Relaxed surfaces of Y4ZrRuRhN (Cc)

Miller indices refer to the conventional cell with roughly a = 15.8 Å, b = 6.4 Å, c = 6.8 Å, beta = 95.9°. A slab's termination, or an adsorbate's site, needn't be the most stable one. Unless it was free, the lattice is the bulk crystal's, which may come from another functional.

A (100) slab (4 N, 4 Rh, 4 Ru, 16 Y and 4 Zr atoms), relaxed in r2SCAN with the first 12 atoms held:
32
Lattice="6.4356 0 0 0 6.7882 0 0 0 29.043" pbc="T T F"
Y 3.534 0.017 12.611
Y 2.901 3.411 12.611
N 1.605 1.338 13.119
N 4.83 4.732 13.119
Y 6.104 2.657 13.558
Y 0.331 6.051 13.558
Rh 5.096 0.78 15.487
Y 2.321 1.576 15.485
Rh 1.339 4.174 15.487
Y 4.114 4.97 15.485
Zr 6.014 2.637 17.04
Zr 0.422 6.032 17.04
Rh 1.892 1.472 7.807
Rh 4.544 4.866 7.807
Y 5.668 2.38 7.862
Y 0.767 5.774 7.862
Zr 3.615 0.009 9.21
Zr 2.821 3.403 9.21
Y 0.912 1.106 10.723
Ru 4.577 1.86 10.658
Y 5.524 4.5 10.723
Ru 1.858 5.254 10.658
Y 4.093 0.3 18.485
Y 2.343 3.695 18.485
Ru 1.302 1.052 18.604
Ru 5.134 4.446 18.604
Y 6.193 2.567 20.475
Y 0.242 5.961 20.475
N 4.67 0.505 20.775
N 1.766 3.899 20.775
Y 2.94 1.889 21.236
Y 3.495 5.283 21.236

A (100) slab (4 N, 4 Rh, 4 Ru, 16 Y and 4 Zr atoms), relaxed in r2SCAN with the first 12 atoms held:
32
Lattice="6.4356 0 0 0 6.7882 0 0 0 29.0859" pbc="T T F"
Zr 0.422 0.887 12.079
Zr 6.014 4.281 12.079
Ru 1.327 2.73 13.547
Ru 5.109 6.124 13.547
Y 4.099 1.912 13.601
Y 2.337 5.306 13.601
Y 0.317 0.839 15.485
Y 6.119 4.233 15.485
N 4.823 2.16 15.992
N 1.613 5.554 15.992
Y 3.549 0.084 16.432
Y 2.886 3.478 16.432
Y 3.475 1.592 7.843
Y 2.961 4.986 7.843
N 1.751 3.001 8.309
N 4.685 6.395 8.309
Y 0.237 0.947 8.564
Y 6.199 4.341 8.564
Rh 5.114 2.475 10.41
Rh 1.322 5.869 10.41
Y 2.323 3.186 10.616
Y 4.112 6.58 10.616
Rh 1.835 1.656 18.355
Y 5.508 2.379 18.368
Rh 4.601 5.051 18.355
Y 0.928 5.773 18.368
Zr 3.613 0.109 19.905
Zr 2.822 3.503 19.905
Y 0.725 1.09 21.252
Ru 4.491 2.028 21.261
Y 5.71 4.484 21.252
Ru 1.944 5.422 21.261

A (110) slab (4 N, 4 Rh, 4 Ru, 16 Y and 4 Zr atoms), relaxed in r2SCAN with the first 13 atoms held:
32
Lattice="6.7882 0 0 -0.8219 8.4699 0 0 0 26.2509" pbc="T T F"
N 2.981 0.586 10.858
Zr 0.887 4.663 11.253
Rh 5.818 2.878 11.512
Y 4.233 8.094 11.864
Y 3.22 2.503 12.419
Y 0.839 7.854 12.45
Ru 2.73 5.678 12.648
Y 5.306 5.344 13.603
N 5.554 7.831 13.841
Y -0.174 1.822 14.078
Rh 2.424 1.451 14.987
Y 1.912 4.674 15.232
Y 3.478 7.753 15.187
Y 5.344 8.025 7.683
N 6.197 1.673 8.14
Y -0.153 3.908 8.076
Y 4.176 1.819 9.238
Rh 2.318 3.962 9.166
Y 1.971 7.068 9.338
Y 0.881 1.426 9.924
Ru -0.613 6.701 10.037
Zr 4.332 4.996 10.469
Y 0.016 7.507 15.838
Ru 6.087 4.425 16.221
Zr 4.282 2.574 16.429
N 2.18 6.658 16.929
Zr 0.878 2.268 17.15
Rh 5.761 0.398 17.418
Y 4.155 5.704 17.838
Y 3.192 0.117 18.271
Y 0.942 5.325 18.34
Ru 2.775 3.293 18.401

A (30-1) slab (10 N, 10 Rh, 10 Ru, 40 Y and 10 Zr atoms), relaxed in r2SCAN with the first 24 atoms held:
80
Lattice="6.4356 0 0 0 24.4132 0 0 0 25.0353" pbc="T T F"
Y 0.897 0.487 10.85
Y 2.886 3.498 10.842
Y 2.321 12.693 10.85
Y 0.331 15.704 10.842
Y 4.099 6.516 12.007
Y 5.555 18.723 12.007
Y 6.119 3.527 12.052
Y 3.534 15.734 12.052
N 1.613 2.189 12.511
Zr 0.422 8.279 12.517
Rh 1.339 10.7 12.516
N 1.605 14.395 12.511
Zr 2.796 20.485 12.517
Rh 1.879 22.907 12.516
Ru 1.327 5.923 12.574
Ru 1.891 18.13 12.574
Y 3.549 0.895 13.02
Y 4.114 10.091 13.028
Y 6.104 13.102 13.02
Y 5.539 22.297 13.028
Y 0.317 0.924 14.231
Y 2.337 3.913 14.185
Y 2.901 13.131 14.231
Y 0.881 16.12 14.185
Y 0.204 8.606 7.713
Y 3.014 20.813 7.713
Y 3.876 11.873 7.807
Y 5.777 24.08 7.807
Zr 2.721 1.291 8.204
Zr 0.497 13.498 8.204
Ru 1.337 11.215 8.37
Ru 1.881 23.421 8.37
Y 5.459 3.236 8.644
Rh 1.707 3.65 8.564
Y 3.508 6.121 8.561
N 1.811 7.478 8.576
Y 4.194 15.442 8.644
Rh 1.51 15.857 8.564
Y 6.145 18.327 8.561
N 1.407 19.684 8.576
Y 0.397 6.083 9.876
Y 2.583 9.16 9.891
Y 2.82 18.29 9.876
Y 0.635 21.367 9.891
Rh 4.577 1.069 10.132
Rh 5.076 13.276 10.132
N 4.788 4.804 10.255
Ru 5.258 8.444 10.335
Zr 6.045 10.841 10.285
N 4.866 17.011 10.255
Ru 4.396 20.651 10.335
Zr 3.608 23.047 10.285
Zr 6.085 5.761 14.726
Zr 3.568 17.967 14.726
Rh 5.273 8.207 14.817
N 4.808 11.78 14.757
Rh 4.38 20.414 14.817
N 4.845 23.987 14.757
Ru 5.135 3.373 15.045
Ru 4.518 15.58 15.045
Y 2.589 7.443 15.118
Y 0.629 19.65 15.118
Y 0.448 10.564 15.184
Y 2.769 22.77 15.184
Y 4.17 1.178 16.413
N 1.865 9.13 16.449
Y 5.484 13.385 16.413
N 1.353 21.337 16.449
Ru 1.489 0.727 16.543
Y 3.576 10.484 16.471
Ru 1.729 12.934 16.543
Y 6.078 22.691 16.471
Rh 1.36 5.424 16.687
Rh 1.858 17.631 16.687
Zr 0.619 2.951 16.856
Zr 2.599 15.158 16.856
Y 3.989 4.788 17.167
Y 5.665 16.995 17.167
Y 0.285 8.028 17.365
Y 2.932 20.235 17.365

A (11-1) slab (6 N, 6 Rh, 6 Ru, 24 Y and 6 Zr atoms), relaxed in r2SCAN with the first 18 atoms held:
48
Lattice="8.5096 0 0 3.0892 8.8291 0 0 0 28.7105" pbc="T T F"
Y 8.934 5.801 11.949
Y 6.199 0.75 12.206
Ru 5.182 3.459 12.787
Zr 3.019 1.749 12.914
Ru 6.94 8.211 13.187
Y 3.733 8.231 13.478
Y 8.355 2.911 13.758
Y 6.359 5.697 14.188
N 7.268 0.767 14.346
N 8.81 5.177 14.341
Y 2.727 4.667 14.486
Y 9.2 7.463 14.932
Y 5.365 2.152 15.219
Rh 2.106 2.171 15.534
Zr 6.099 8.587 15.789
Rh 3.855 6.907 15.916
Y 8.278 0.811 16.505
Y 8.633 4.59 16.761
Y 6.77 5.929 7.762
Ru 5.679 8.438 8.278
Zr 3.736 6.827 8.481
Ru 4.469 4.565 8.813
Y 9.873 4.531 8.95
Y 9.027 7.957 9.224
Y 4.03 1.818 9.577
N 7.945 5.772 9.689
Y 0.332 0.896 9.913
N 6.347 1.293 9.888
Y 6.755 3.596 10.287
Y 6.004 7.192 10.691
Rh 2.701 7.235 10.996
Rh 1.41 3.095 11.292
Zr 3.655 4.8 11.267
Zr 5.444 5.56 17.442
Ru 7.611 7.267 17.429
Ru 6.321 3.139 17.763
Y 3.1 3.197 17.991
Y 10.774 6.787 18.395
N 8.189 0.213 18.792
Y 5.65 0.635 18.76
N 9.666 4.573 18.992
Y 5.044 8.505 19.139
Y 8.552 2.409 19.459
Y 7.73 5.857 19.752
Rh 4.53 5.829 19.908
Zr 5.43 3.557 20.186
Rh 3.321 1.967 20.373
Y 2.255 4.468 20.93

A (31-1) slab (6 N, 6 Rh, 6 Ru, 24 Y and 6 Zr atoms), relaxed in r2SCAN with the first 18 atoms held:
48
Lattice="9.354 0 0 2.1159 10.1419 0 0 0 26.0856" pbc="T T F"
Y 6.67 7.675 11.22
Y 1.471 3.723 11.258
Y 1.174 0.263 11.574
Y 5.168 4.379 12.057
Y 7.776 2.141 12.367
Zr 9.708 6.652 12.372
Rh 7.728 5.063 12.886
Ru 10.423 9.009 12.926
N 0.805 2.121 13.035
N 5.487 2.117 13.031
Rh 2.68 5.312 13.188
Ru 5.357 9.269 13.243
Y 3.201 2.037 13.733
Zr 3.397 7.746 13.703
Y 7.921 9.97 14.011
Y 9.784 3.929 14.542
Y 0.127 0.499 14.828
Y 6.397 6.689 14.866
Y 5.552 0.737 7.803
Y 7.682 7.331 8.074
Y 9.636 1.482 8.544
Zr 4.727 3.839 8.817
Y 4.868 9.28 8.764
Rh 2.945 2.004 9.289
N 7.332 9.246 9.296
Ru 5.503 6.025 9.401
N 2.709 9.528 9.428
Rh 6.972 2.256 9.495
Ru 9.65 6.26 9.759
Y 9.793 9.214 10.008
Zr 7.764 4.718 10.115
Y 2.983 6.997 10.295
Y 4.844 0.978 10.987
Y 6.104 3.248 15.111
Y 10.124 7.343 15.771
Zr 5.357 9.711 15.984
Y 3.307 5.087 16.095
Rh 3.447 8.055 16.348
Ru 4.027 1.941 16.607
N 1.036 4.874 16.629
Rh 7.591 8.29 16.677
Ru 8.038 2.243 16.796
N 5.743 5.159 16.768
Zr 6.323 0.521 17.204
Y 8.234 5.06 17.332
Y 1.349 2.714 17.55
Y 5.449 7.003 18.034
Y 5.446 3.483 18.295
